Relaxed point defects in TeSeBe2 (P-4m2)

Each is one defect in a periodic cell, named by the atoms that it adds and removes. Nearby atoms may have rearranged, and its site needn't be the most stable one. Unless it was free, the lattice is the bulk crystal's, which may come from another functional.

Be in place of one Se atom (Be25Se11Te12, charge -2), loosely relaxed in r2SCAN+rVV10:
48
Lattice="-3.8217 -7.6434 -5.3898 3.8217 -7.6434 5.3898 -7.6434 3.8217 5.3898" pbc="T T T"
Te -3.84 -7.567 -5.25
Be -3.782 -5.518 -3.597
Se -1.955 -9.738 -2.693
Se -5.833 -5.682 -2.603
Be -1.807 -4.252 -2.446
Be -1.939 -7.79 -1.582
Be -1.928 -11.572 -1.468
Be -5.736 -7.634 -1.435
Be -5.812 -3.777 -1.315
Te -3.793 -3.85 -0.057
Te -0.098 -3.863 -0.119
Te -0.051 -11.456 0.017
Te -3.817 -7.669 0.004
Te -0.053 -7.67 -0.032
Te -7.638 -7.606 0.046
Te -7.73 -3.67 0.205
Be -0.004 -9.525 1.444
Be -3.848 -5.713 1.419
Be -0.023 -5.73 1.38
Be -3.81 -1.97 1.44
Be -0.001 -1.977 1.406
Be -3.849 -9.541 1.48
Be -7.686 -5.698 1.515
Be -7.693 -1.66 1.792
Be -9.551 -2.386 2.506
Se -1.935 -9.55 2.729
Se 1.886 -5.819 2.686
Se -5.743 -5.728 2.721
Se -1.907 -5.707 2.679
Se -5.649 -1.878 2.739
Se -1.899 -1.908 2.687
Se -5.743 -9.548 2.753
Be -1.902 -7.613 3.91
Be -5.758 -3.8 3.945
Be -1.91 -3.805 3.922
Be 1.936 -7.704 3.971
Be -5.748 -7.618 3.993
Be -5.739 0.008 3.992
Be -5.768 -11.429 4.05
Te -0.002 -7.65 5.408
Te -3.778 -7.598 5.392
Te -3.82 -3.766 5.39
Te -0.012 -3.844 5.416
Be -3.82 -5.681 6.828
Be -0.044 -5.732 6.903
Be -3.828 -1.886 6.886
Se -5.724 -5.783 8.02
Se -1.941 -5.698 8.148

Be in place of one Se atom (Be25Se11Te12, charge -4), loosely relaxed in r2SCAN+rVV10:
48
Lattice="-3.8217 -7.6434 -5.3898 3.8217 -7.6434 5.3898 -7.6434 3.8217 5.3898" pbc="T T T"
Se -5.835 -5.764 -2.765
Be -2.517 -5.728 -2.347
Be -1.705 -7.463 -1.661
Be -1.703 -3.999 -1.675
Be -1.846 -11.448 -1.508
Be -5.681 -7.627 -1.511
Be -5.771 -3.868 -1.477
Te -3.713 -7.659 -0.088
Te -3.761 -3.786 -0.079
Te -7.577 -7.627 -0.006
Te -7.638 -3.741 -0.003
Be -3.79 -5.71 1.348
Be -3.824 -9.549 1.405
Be -7.612 -5.668 1.39
Be 0.043 -5.718 1.411
Be -0.021 -13.393 1.512
Be 0.045 -9.586 1.452
Be -3.908 -1.916 1.458
Be 0.083 -1.873 1.453
Se -1.871 -5.699 2.637
Se -5.716 -9.562 2.67
Se -1.911 -9.569 2.654
Se -9.484 -5.746 2.678
Se -5.693 -5.699 2.651
Be -8.305 -1.915 2.652
Se -1.9 -1.895 2.652
Se -5.756 -1.89 2.773
Be -5.69 -11.483 3.943
Be 1.935 -7.678 3.896
Be -5.681 -7.615 3.912
Be -1.965 -7.629 3.887
Be -5.695 -3.801 3.935
Be -1.872 -3.804 3.871
Be -5.705 -0.014 3.965
Te -7.638 -11.447 5.365
Te -7.616 -7.668 5.364
Te -3.817 -7.698 5.356
Te -0.027 -7.654 5.351
Te -7.593 -3.855 5.416
Te -3.765 -3.835 5.378
Te 0.025 -3.835 5.351
Te -7.609 0.045 5.424
Be -3.833 -5.799 6.789
Be -0.073 -5.758 6.827
Be -3.782 -1.909 6.819
Se -1.952 -5.761 8.069
Se -5.705 -5.723 8.066
Se -5.689 -1.916 8.066

Be in place of one Se atom (Be25Se11Te12, charge +3, atomic moments summing to 0.3 μB), loosely relaxed in r2SCAN+rVV10:
48
Lattice="-3.8217 -7.6434 -5.3898 3.8217 -7.6434 5.3898 -7.6434 3.8217 5.3898" pbc="T T T"
Se -5.717 -5.737 -2.73
Be -5.665 -7.701 -1.574
Be -5.668 -3.783 -1.57
Be -1.847 -11.527 -1.494
Be -1.836 -7.824 -1.474
Be -1.826 -3.576 -1.44
Te -3.744 -7.64 -0.069
Te -3.743 -3.839 -0.075
Te -3.752 -11.463 -0.047
Te -7.578 -7.651 -0.044
Te -7.59 -3.853 -0.019
Te -11.384 -3.834 -0.016
Be -5.718 -5.804 0.13
Be -7.181 -1.899 1.244
Be -0.175 -13.381 1.295
Be -3.781 -9.592 1.437
Be 0.049 -9.545 1.401
Be 0.079 -5.754 1.393
Be -3.632 -5.739 1.447
Be -3.72 -1.887 1.421
Be 0.048 -1.939 1.394
Be -7.664 -5.76 1.5
Se -1.857 -9.542 2.635
Se -5.65 -5.762 2.617
Se -1.83 -1.942 2.636
Se -5.666 -9.6 2.656
Se -9.53 -5.776 2.654
Se -1.799 -5.74 2.655
Se -5.584 -1.887 2.68
Be -5.692 0.067 3.839
Be -5.712 -11.495 3.854
Be -5.669 -7.751 3.89
Be -1.839 -7.647 3.883
Be 1.979 -7.615 3.879
Be -5.656 -3.794 3.872
Be -1.837 -3.835 3.891
Te 0.069 -7.648 5.338
Te -7.591 -3.82 5.287
Te -3.761 -3.833 5.323
Te -7.58 -0.032 5.308
Te -7.566 -7.645 5.361
Te -3.768 -7.646 5.352
Be -3.777 -5.724 6.798
Be -0.016 -5.733 6.771
Be -3.745 -1.967 6.833
Se -5.687 -5.695 8.01
Se -1.873 -5.722 8.021
Se -5.658 -1.918 8.018

Be in place of one Se atom (Be25Se11Te12, charge -3, atomic moments summing to 0.4 μB), loosely relaxed in r2SCAN+rVV10:
48
Lattice="-3.8217 -7.6434 -5.3898 3.8217 -7.6434 5.3898 -7.6434 3.8217 5.3898" pbc="T T T"
Se -5.862 -5.748 -2.754
Be -2.391 -5.731 -2.521
Be -1.682 -7.505 -1.705
Be -1.7 -3.96 -1.7
Be -1.86 -11.444 -1.504
Be -5.687 -7.618 -1.501
Be -5.78 -3.865 -1.466
Te -3.705 -7.639 -0.109
Te -3.757 -3.813 -0.102
Te -7.576 -7.63 0
Te -7.639 -3.759 0.021
Be -3.816 -9.519 1.4
Be -7.613 -5.683 1.403
Be -3.798 -5.717 1.353
Be 0.039 -5.73 1.421
Be -3.891 -1.946 1.42
Be -0.087 -13.383 1.507
Be 0.029 -9.596 1.464
Be 0.057 -1.866 1.453
Se -1.887 -5.715 2.639
Se -5.71 -9.555 2.677
Se -1.919 -9.562 2.665
Se -9.5 -5.744 2.673
Se -5.69 -5.708 2.659
Be -8.127 -1.92 2.659
Se -1.919 -1.894 2.654
Se -5.765 -1.903 2.791
Be 1.929 -7.677 3.896
Be -5.691 -7.618 3.933
Be -1.973 -7.629 3.907
Be -1.888 -3.808 3.874
Be -5.695 -11.479 3.961
Be -5.693 -3.825 3.959
Be -5.699 0 3.982
Te 0.014 -3.817 5.346
Te -7.639 -7.663 5.368
Te -3.825 -7.687 5.386
Te -0.028 -7.658 5.354
Te 3.807 -7.621 5.369
Te -7.603 -3.866 5.421
Te -3.765 -3.829 5.384
Te -7.615 0.043 5.428
Be -3.831 -5.779 6.797
Be -0.085 -5.746 6.825
Be -3.78 -1.908 6.829
Se -1.949 -5.753 8.083
Se -5.706 -5.723 8.062
Se -5.699 -1.916 8.066

Be in place of one Te atom (Be25Se12Te11, charge -4), loosely relaxed in r2SCAN+rVV10:
48
Lattice="-3.8217 -7.6434 -5.3898 3.8217 -7.6434 5.3898 -7.6434 3.8217 5.3898" pbc="T T T"
Be -3.799 -8.652 -3.642
Be -3.83 -6.638 -3.629
Se -5.763 -5.689 -2.704
Be -4.941 -7.637 -1.992
Be -2.676 -7.631 -1.971
Be -1.893 -11.463 -1.482
Be -1.863 -3.821 -1.478
Be -5.74 -3.838 -1.419
Te -3.811 -11.46 0.018
Te -7.633 -7.645 0.01
Te -0.04 -7.635 0.021
Te -7.679 -3.823 -0.023
Te -3.803 -3.831 0.002
Te -3.831 -7.646 0.159
Be 0.055 -9.623 1.376
Be -7.681 -5.74 1.437
Be 0.041 -5.658 1.388
Be -3.841 -9.581 1.527
Be -3.831 -5.702 1.514
Be -7.65 -1.944 1.461
Be -3.818 -1.894 1.465
Se -5.734 -9.575 2.72
Se -1.883 -9.582 2.706
Se 1.903 -9.573 2.683
Se -9.539 -5.756 2.686
Se -5.74 -5.696 2.724
Se -1.898 -5.714 2.721
Se 1.881 -5.718 2.694
Se -1.937 -1.964 2.682
Se -9.53 -1.857 2.657
Se -5.727 -1.915 2.706
Be -5.773 -7.654 3.916
Be -1.884 -7.659 3.945
Be -5.963 -11.492 4.031
Be 2.139 -7.628 3.988
Be -5.775 -3.807 3.999
Be -1.903 -3.807 3.956
Be -5.735 0.012 3.971
Te -7.654 -7.817 5.356
Te 0.052 -7.66 5.353
Te -3.823 -7.649 5.377
Te -3.815 -3.817 5.423
Te -7.644 0.174 5.369
Be -0.007 -5.778 6.848
Be -3.826 -5.75 6.882
Be -3.852 -1.853 6.873
Se -1.899 -5.745 8.07
Be -3.826 -3.819 10.608

Be in place of one Te atom (Be25Se12Te11, charge -3, atomic moments summing to 0.5 μB), loosely relaxed in r2SCAN+rVV10:
48
Lattice="-3.8217 -7.6434 -5.3898 3.8217 -7.6434 5.3898 -7.6434 3.8217 5.3898" pbc="T T T"
Be -3.818 -8.671 -3.5
Be -3.824 -6.619 -3.497
Se -1.902 -9.573 -2.681
Se -5.761 -5.696 -2.685
Be -4.982 -7.633 -1.871
Be -2.644 -7.636 -1.858
Be -1.874 -11.47 -1.473
Be -1.89 -3.815 -1.471
Be -5.771 -3.839 -1.411
Te -3.794 -11.465 0.018
Te -7.629 -7.624 -0.023
Te -0.035 -7.633 0.008
Te -7.773 -3.824 -0.045
Te -3.828 -3.83 0.012
Te -0.021 -3.646 -0.024
Te -3.836 -7.637 0.223
Be 0.05 -9.615 1.372
Be -7.702 -5.736 1.423
Be 0.041 -5.666 1.381
Be -7.668 -1.947 1.444
Be -3.822 -9.601 1.537
Be -3.832 -5.681 1.549
Be -3.814 -1.887 1.465
Se -5.759 -9.573 2.676
Se -1.87 -9.592 2.714
Se -5.765 -5.697 2.714
Se -1.873 -5.707 2.719
Se -9.54 -1.869 2.683
Se -5.743 -1.903 2.68
Se -1.931 -1.948 2.708
Be -6.059 -11.49 3.887
Be -5.767 -7.653 3.902
Be -1.831 -7.656 3.928
Be 2.234 -7.638 3.867
Be -5.783 -3.801 3.968
Be -1.882 -3.81 3.957
Be -5.755 0.01 3.96
Te -3.791 -7.669 5.342
Te 0.135 -7.659 5.346
Te -7.633 -7.82 5.363
Te -3.82 -3.814 5.385
Be -3.82 -5.765 6.813
Be 0.007 -5.777 6.839
Be -3.855 -1.842 6.81
Se -5.714 -5.759 8.037
Se -1.919 -5.758 8.03
Se -5.733 -1.892 8.059
Be -3.823 -3.824 10.698

One interstitial Be atom (Be49Se24Te24, charge +2), relaxed in r2SCAN+rVV10:
97
Lattice="7.6434 0 -10.7796 3.8217 11.465 -5.3898 7.6434 3.8217 10.7796" pbc="T T T"
Be 9.536 7.623 -12.239
Be 9.544 11.463 -12.232
Be 13.376 11.466 -12.122
Te 11.449 7.64 -10.778
Te 11.447 11.461 -10.76
Be 7.554 1.953 -9.321
Be 7.621 5.745 -9.315
Be 11.48 5.732 -9.305
Be 11.49 9.547 -9.309
Be 7.639 9.557 -9.333
Be 15.272 13.376 -9.314
Se 9.552 1.854 -8.098
Se 9.55 5.768 -8.094
Se 9.557 9.546 -8.101
Se 13.381 9.549 -8.081
Se 13.377 13.374 -8.085
Be 9.694 11.461 -6.962
Be 5.714 3.839 -6.85
Be 5.731 11.463 -6.92
Be 13.385 11.462 -6.856
Be 5.725 7.643 -6.847
Be 13.383 7.64 -6.846
Be 9.563 7.666 -6.832
Be 9.555 4.036 -6.735
Te 7.627 3.82 -5.39
Te 11.48 3.821 -5.389
Te 7.639 7.636 -5.387
Te 11.47 7.645 -5.39
Te 7.699 11.464 -5.419
Te 11.477 11.461 -5.385
Te 15.284 11.455 -5.389
Be 5.732 11.459 -3.97
Be 3.817 1.906 -3.943
Be 7.661 1.914 -3.922
Be 3.798 5.719 -3.925
Be 7.656 5.731 -3.918
Be 11.456 5.744 -3.931
Be 3.732 9.515 -3.932
Be 7.73 9.518 -3.93
Be 11.481 9.547 -3.927
Be 15.281 9.547 -3.928
Be 11.481 13.38 -3.931
Be 15.271 13.363 -3.934
Se 1.91 1.909 -2.696
Se 5.734 1.911 -2.708
Se 5.73 5.688 -2.707
Se 9.555 5.727 -2.696
Se 13.374 5.742 -2.707
Se 17.191 9.543 -2.69
Se 5.731 9.612 -2.711
Se 9.573 9.555 -2.684
Se 13.378 9.551 -2.693
Se 9.573 13.371 -2.686
Se 13.377 13.372 -2.697
Se 17.177 13.369 -2.681
Be 13.237 3.825 -1.574
Be 1.906 3.819 -1.457
Be 9.549 3.819 -1.464
Be 9.565 7.631 -1.463
Be 13.362 7.652 -1.455
Be 13.372 11.464 -1.466
Be 5.741 3.795 -1.442
Be 9.569 11.466 -1.446
Be 5.738 7.407 -1.331
Te 3.819 3.824 0.003
Te 7.648 3.819 0.002
Te 11.455 3.82 0.008
Te 15.23 3.821 -0.027
Te 7.664 7.64 0.007
Te 11.462 7.646 0.004
Te 15.282 7.652 0.002
Te 7.663 11.46 0.019
Te 11.475 11.462 0.005
Te 15.273 11.464 0
Be 11.461 13.381 1.444
Be 3.906 1.948 1.461
Be 7.65 5.723 1.472
Be 11.448 5.742 1.46
Be 7.643 9.551 1.481
Be 11.455 9.558 1.465
Se 5.736 5.733 2.694
Se 9.553 5.727 2.696
Se 13.356 5.733 2.709
Se 9.552 9.549 2.701
Se 13.368 9.561 2.698
Se 9.552 13.368 2.686
Se 13.373 13.371 2.692
Be 5.743 3.833 3.924
Be 9.552 3.818 3.923
Be 9.548 7.637 3.929
Be 9.54 11.455 3.933
Te 7.645 3.822 5.383
Te 11.458 3.818 5.386
Te 7.646 7.641 5.391
Te 11.455 7.64 5.39
Te 11.459 11.454 5.392
Be 7.641 5.73 6.835

One Be vacancy (Be47Se24Te24, charge -2), relaxed in r2SCAN+rVV10:
95
Lattice="7.6434 0 -10.7796 3.8217 11.465 -5.3898 7.6434 3.8217 10.7796" pbc="T T T"
Be 9.547 7.669 -12.256
Be 9.515 11.536 -12.272
Be 13.409 11.534 -12.278
Te 7.65 7.634 -10.777
Te 11.469 7.647 -10.793
Te 7.635 11.457 -10.757
Te 11.465 11.481 -10.818
Te 7.649 0.101 -10.728
Te 7.648 3.724 -10.733
Be 7.641 5.662 -9.379
Be 11.45 5.727 -9.329
Be 7.626 9.543 -9.319
Be 11.46 9.576 -9.35
Be 15.302 13.368 -9.317
Se 9.643 1.91 -8.087
Se 9.555 5.714 -8.096
Se 5.734 9.533 -8.08
Se 9.558 9.549 -8.092
Se 13.373 9.555 -8.094
Se 13.375 13.372 -8.091
Be 5.695 3.747 -6.882
Be 9.588 3.75 -6.883
Be 5.725 7.616 -6.865
Be 9.556 7.62 -6.868
Be 13.379 11.467 -6.852
Be 13.37 7.647 -6.846
Be 5.663 11.445 -6.808
Be 9.538 11.463 -6.848
Te 3.812 3.828 -5.368
Te 7.642 3.803 -5.424
Te 11.472 3.825 -5.37
Te 3.826 7.645 -5.388
Te 7.645 7.636 -5.401
Te 11.461 7.639 -5.386
Te 7.635 11.47 -5.391
Te 11.463 11.472 -5.396
Te 15.289 11.471 -5.392
Be 7.648 5.712 -3.954
Be 3.822 9.623 -3.993
Be 3.789 1.913 -3.917
Be 7.637 1.911 -3.948
Be 3.805 5.743 -3.928
Be 11.497 5.729 -3.908
Be 7.638 9.56 -3.938
Be 11.47 9.562 -3.93
Be 15.283 9.567 -3.918
Be 11.488 13.38 -3.916
Be 15.304 13.397 -3.932
Se 1.902 1.911 -2.673
Se 5.726 1.909 -2.698
Se 5.738 5.734 -2.704
Se 9.559 5.728 -2.698
Se 13.383 5.736 -2.67
Se 5.735 9.569 -2.709
Se 9.557 9.554 -2.697
Se 13.367 9.563 -2.697
Se 17.194 9.574 -2.694
Se 9.6 13.374 -2.686
Se 13.393 13.382 -2.689
Se 17.201 13.396 -2.704
Be 5.72 3.825 -1.457
Be 9.566 3.818 -1.453
Be 9.566 7.642 -1.453
Be 5.737 7.665 -1.482
Be 13.388 11.465 -1.458
Be 1.842 3.844 -1.42
Be 13.45 3.804 -1.412
Be 13.446 7.661 -1.412
Be 9.566 11.467 -1.449
Te 3.815 3.812 -0.002
Te 7.642 3.819 -0.002
Te 11.474 3.836 -0.004
Te 7.641 7.643 -0.001
Te 11.471 7.623 -0.002
Te 7.652 11.452 0.009
Te 11.477 11.453 0.007
Be 3.83 1.912 1.515
Be 7.621 5.731 1.468
Be 11.456 5.73 1.523
Be 11.477 9.53 1.461
Be 7.659 9.554 1.468
Be 11.467 13.365 1.477
Se 5.717 5.73 2.701
Se 9.504 5.73 2.704
Se 13.291 5.729 2.693
Se 9.561 9.537 2.706
Se 13.375 9.528 2.687
Se 9.554 13.363 2.7
Be 5.737 3.814 3.948
Be 9.551 3.829 3.949
Be 9.565 11.461 3.931
Be 9.547 7.632 3.952
Te 7.644 3.821 5.412
Te 7.63 7.643 5.404
Be 7.642 5.735 6.885
